Relaxed structures: P63/mmc Ti2AlC(0001) on F-43m GaAs(111)B

7 cells of Ti2AlC(0001) on 4 of GaAs(111)B, with [1-540] along [10-1]; the film is strained by −1.1% and −1.1% in the plane and +0.6% along its normal. The learned potential PET-MAD placed the film on the substrate, for up to three pairs of terminations. DFT then relaxed up to 6 Å on each side of the interface, with the rest of the substrate held and the rest of the film rigid, and the same atoms of each slab alone.

The interface (14 Al, 28 As, 14 C, 28 Ga and 28 Ti atoms), relaxed in r2SCAN+rVV10:
112
Lattice="7.9899 0 0 -3.9949 6.9194 0 0 0 50.4" pbc="T T F"
As -2.003 5.761 7.673
Ga -2.003 3.704 9.232
Ga -3.782 6.794 9.24
Ga -0.223 6.79 9.242
As 5.984 1.148 9.76
Ga 1.994 3.463 10.115
As 1.994 1.129 10.38
As -0.03 4.619 10.38
As 4.017 4.624 10.383
Ga 5.992 1.155 12.477
Ga 1.997 1.166 12.801
Ga 0.011 4.606 12.801
Ga 3.985 4.607 12.805
As 0 2.307 13.536
As 3.995 2.307 13.536
As -1.998 5.766 13.536
As 1.998 5.766 13.536
Ga 0 2.307 15.982
Ga 3.995 2.307 15.982
Ga -1.998 5.766 15.982
Ga 1.998 5.766 15.982
As 0 0 16.798
As 3.995 0 16.798
As -1.997 3.46 16.798
As 1.997 3.46 16.798
Ga 0 0 19.244
Ga 3.995 0 19.244
Ga -1.997 3.46 19.244
Ga 1.997 3.46 19.244
As 1.998 1.153 20.059
As 5.992 1.153 20.059
As 0 4.613 20.059
As 3.995 4.613 20.059
Ga 1.998 1.153 22.506
Ga 5.992 1.153 22.506
Ga 0 4.613 22.506
Ga 3.995 4.613 22.506
As 0 2.307 23.321
As 3.995 2.307 23.321
As -1.998 5.766 23.321
As 1.998 5.766 23.321
Ga -0.037 2.29 25.738
Ga 2.022 5.729 25.736
Ga -1.964 5.78 25.736
Ga 3.996 2.296 25.886
As 1.907 3.448 26.585
As -1.954 3.521 26.604
As 0.057 6.833 26.598
As -3.98 6.899 26.569
Ga 1.307 3.637 28.99
Ga -1.529 3.945 29.016
Ga 0.162 6.214 29.001
Ga -3.975 6.9 29.02
As 2.33 1.143 29.316
As 5.871 1.395 29.308
As 3.796 4.338 29.34
Ti -0.02 4.63 31.248
Ti 4.504 0.672 31.348
Ti -0.587 1.665 31.327
Ti 2.826 5.636 31.33
Ti -2.314 6.596 31.34
Ti 2.286 2.676 31.359
Ti 5.132 3.6 31.369
C 6.255 0.359 32.5
C 1.134 1.319 32.495
C 3.972 2.314 32.505
C -1.139 3.299 32.499
C 1.692 4.319 32.481
C 4.53 5.273 32.502
C -0.605 6.256 32.48
Ti 0.559 2.977 33.647
Ti -1.724 4.943 33.649
Ti 1.108 5.939 33.649
Ti 7.972 0.008 33.653
Ti 2.83 0.983 33.661
Ti 5.699 1.983 33.663
Ti 3.398 3.972 33.663
Al 4.547 0.68 35.925
Al -0.589 1.668 35.925
Al 2.264 2.657 35.925
Al 5.118 3.645 35.925
Al -0.019 4.634 35.925
Al 2.835 5.622 35.925
Al -2.301 6.611 35.925
Ti 7.972 0.018 38.182
Ti 2.836 1.006 38.182
Ti 5.689 1.995 38.182
Ti 0.553 2.983 38.182
Ti 3.406 3.972 38.182
Ti -1.73 4.96 38.182
Ti 1.123 5.949 38.182
C 6.26 0.346 39.337
C 1.123 1.335 39.337
C 3.977 2.323 39.337
C -1.159 3.312 39.337
C 1.694 4.3 39.337
C 4.548 5.289 39.337
C -0.589 6.277 39.337
Ti 4.548 0.676 40.507
Ti -0.589 1.665 40.507
Ti 2.265 2.653 40.507
Ti 5.118 3.642 40.507
Ti -0.018 4.63 40.507
Ti 2.836 5.618 40.507
Ti -2.301 6.607 40.507
Al 7.978 0.016 42.752
Al 2.842 1.005 42.752
Al 5.695 1.993 42.752
Al 0.559 2.981 42.752
Al 3.412 3.97 42.752
Al -1.724 4.958 42.752
Al 1.13 5.947 42.752

The strained slab of P63/mmc Ti2AlC(0001) alone (14 Al, 14 C and 28 Ti atoms), relaxed in r2SCAN+rVV10:
56
Lattice="7.9899 0 0 -3.9949 6.9194 0 0 0 25.6" pbc="T T F"
Ti 4.554 0.633 7.09
Ti -0.583 1.622 7.091
Ti 2.271 2.61 7.09
Ti 5.124 3.599 7.091
Ti -0.012 4.587 7.091
Ti 2.842 5.576 7.09
Ti -2.295 6.564 7.091
C 6.267 0.307 8.225
C 1.13 1.296 8.225
C 3.984 2.284 8.225
C -1.152 3.273 8.226
C 1.701 4.261 8.225
C 4.554 5.25 8.225
C -0.582 6.238 8.225
Ti 2.841 0.968 9.402
Ti 5.695 1.956 9.402
Ti 0.559 2.945 9.402
Ti 3.412 3.933 9.402
Ti -1.724 4.922 9.402
Ti 1.129 5.91 9.402
Ti 3.983 6.899 9.402
Al 4.557 0.65 11.681
Al -0.58 1.638 11.681
Al 2.274 2.627 11.681
Al 5.127 3.615 11.681
Al -0.009 4.604 11.681
Al 2.845 5.592 11.681
Al -2.292 6.581 11.681
Ti 2.845 0.976 13.938
Ti 5.699 1.964 13.938
Ti 0.562 2.953 13.938
Ti 3.416 3.941 13.938
Ti -1.72 4.93 13.938
Ti 1.133 5.918 13.938
Ti 3.987 6.907 13.938
C 6.269 0.316 15.093
C 1.133 1.304 15.093
C 3.987 2.293 15.093
C -1.15 3.282 15.093
C 1.704 4.27 15.093
C 4.557 5.258 15.093
C -0.579 6.247 15.093
Ti 4.557 0.646 16.263
Ti -0.579 1.634 16.263
Ti 2.274 2.623 16.263
Ti 5.128 3.611 16.263
Ti -0.008 4.6 16.263
Ti 2.845 5.588 16.263
Ti -2.291 6.577 16.263
Al 2.851 0.974 18.508
Al 5.705 1.963 18.508
Al 0.569 2.951 18.508
Al 3.422 3.94 18.508
Al -1.714 4.928 18.508
Al 1.139 5.917 18.508
Al 3.993 6.905 18.508

The interface (14 Al, 28 As, 14 C, 28 Ga and 28 Ti atoms), relaxed in r2SCAN+rVV10:
112
Lattice="7.9899 0 0 -3.9949 6.9194 0 0 0 48" pbc="T T F"
Ga 3.992 2.481 7.247
Ga -2.154 5.673 7.248
Ga 2.153 5.671 7.243
As -0.003 0.291 7.331
As -1.746 3.308 7.33
As 1.741 3.31 7.328
As 0 6.915 7.391
Ga 0.002 0.004 9.813
Ga -1.991 3.454 9.812
Ga 1.993 3.455 9.81
Ga 0.003 6.918 9.887
As 1.993 1.155 10.677
As 6.001 1.155 10.678
As 0.002 4.604 10.677
As 3.996 4.611 10.667
Ga 1.998 1.153 13.114
Ga 5.992 1.153 13.114
Ga 0 4.613 13.114
Ga 3.995 4.613 13.114
As 0 2.307 13.929
As 3.995 2.307 13.929
As -1.998 5.766 13.929
As 1.998 5.766 13.929
Ga 0 2.307 16.376
Ga 3.995 2.307 16.376
Ga -1.998 5.766 16.376
Ga 1.998 5.766 16.376
As 0 0 17.191
As 3.995 0 17.191
As -1.997 3.46 17.191
As 1.997 3.46 17.191
Ga 0 0 19.637
Ga 3.995 0 19.637
Ga -1.997 3.46 19.637
Ga 1.997 3.46 19.637
As 1.998 1.153 20.453
As 5.992 1.153 20.453
As 0 4.613 20.453
As 3.995 4.613 20.453
Ga 1.998 1.153 22.899
Ga 5.992 1.153 22.899
Ga 0 4.613 22.899
Ga 3.995 4.613 22.899
As -1.999 5.767 23.404
As 1.997 5.767 23.549
As 4.041 2.245 23.949
As -0.022 2.364 23.951
Ga -2.059 6.261 25.662
Ga 1.97 5.701 25.885
Ga 4.448 1.979 26.705
Ga -0.344 2.976 26.877
As 5.467 4.306 27.027
Ga 1.764 1.191 27.05
As 2.44 3.71 27.105
As 7.202 0.336 27.165
As -0.033 6.075 27.163
Ti -0.99 4.611 29.145
Ti 1.848 5.626 29.087
Ti 3.564 0.7 29.152
Ti 6.402 1.699 29.168
Ti 1.257 2.679 29.178
Ti 4.114 3.624 29.152
Ti -3.289 6.619 29.17
C 5.278 0.359 30.28
C 0.125 1.335 30.319
C 2.978 2.334 30.33
C 5.839 3.321 30.321
C 0.714 4.321 30.316
C 3.563 5.29 30.286
C -1.567 6.28 30.298
Ti 6.975 0.015 31.459
Ti 1.854 1.009 31.478
Ti 4.703 2.004 31.483
Ti -0.435 2.994 31.486
Ti 2.417 3.989 31.464
Ti -2.71 4.966 31.463
Ti 0.15 5.963 31.459
Al 3.565 0.696 33.741
Al 6.419 1.685 33.741
Al 1.283 2.673 33.741
Al 4.136 3.662 33.741
Al -1 4.65 33.741
Al 1.853 5.639 33.741
Al -3.283 6.627 33.741
Ti 6.99 0.034 35.998
Ti 1.854 1.023 35.998
Ti 4.707 2.011 35.998
Ti -0.429 3 35.998
Ti 2.425 3.988 35.998
Ti -2.712 4.977 35.998
Ti 0.142 5.965 35.998
C 5.278 0.363 37.153
C 0.142 1.351 37.153
C 2.995 2.34 37.153
C 5.849 3.328 37.153
C 0.712 4.317 37.153
C 3.566 5.305 37.153
C -1.571 6.294 37.153
Ti 3.566 0.692 38.323
Ti 6.419 1.681 38.323
Ti 1.283 2.669 38.323
Ti 4.137 3.658 38.323
Ti -1 4.646 38.323
Ti 1.854 5.635 38.323
Ti -3.283 6.623 38.323
Al 6.996 0.032 40.568
Al 1.86 1.021 40.568
Al 4.714 2.009 40.568
Al -0.423 2.998 40.568
Al 2.431 3.986 40.568
Al -2.706 4.975 40.568
Al 0.148 5.963 40.568
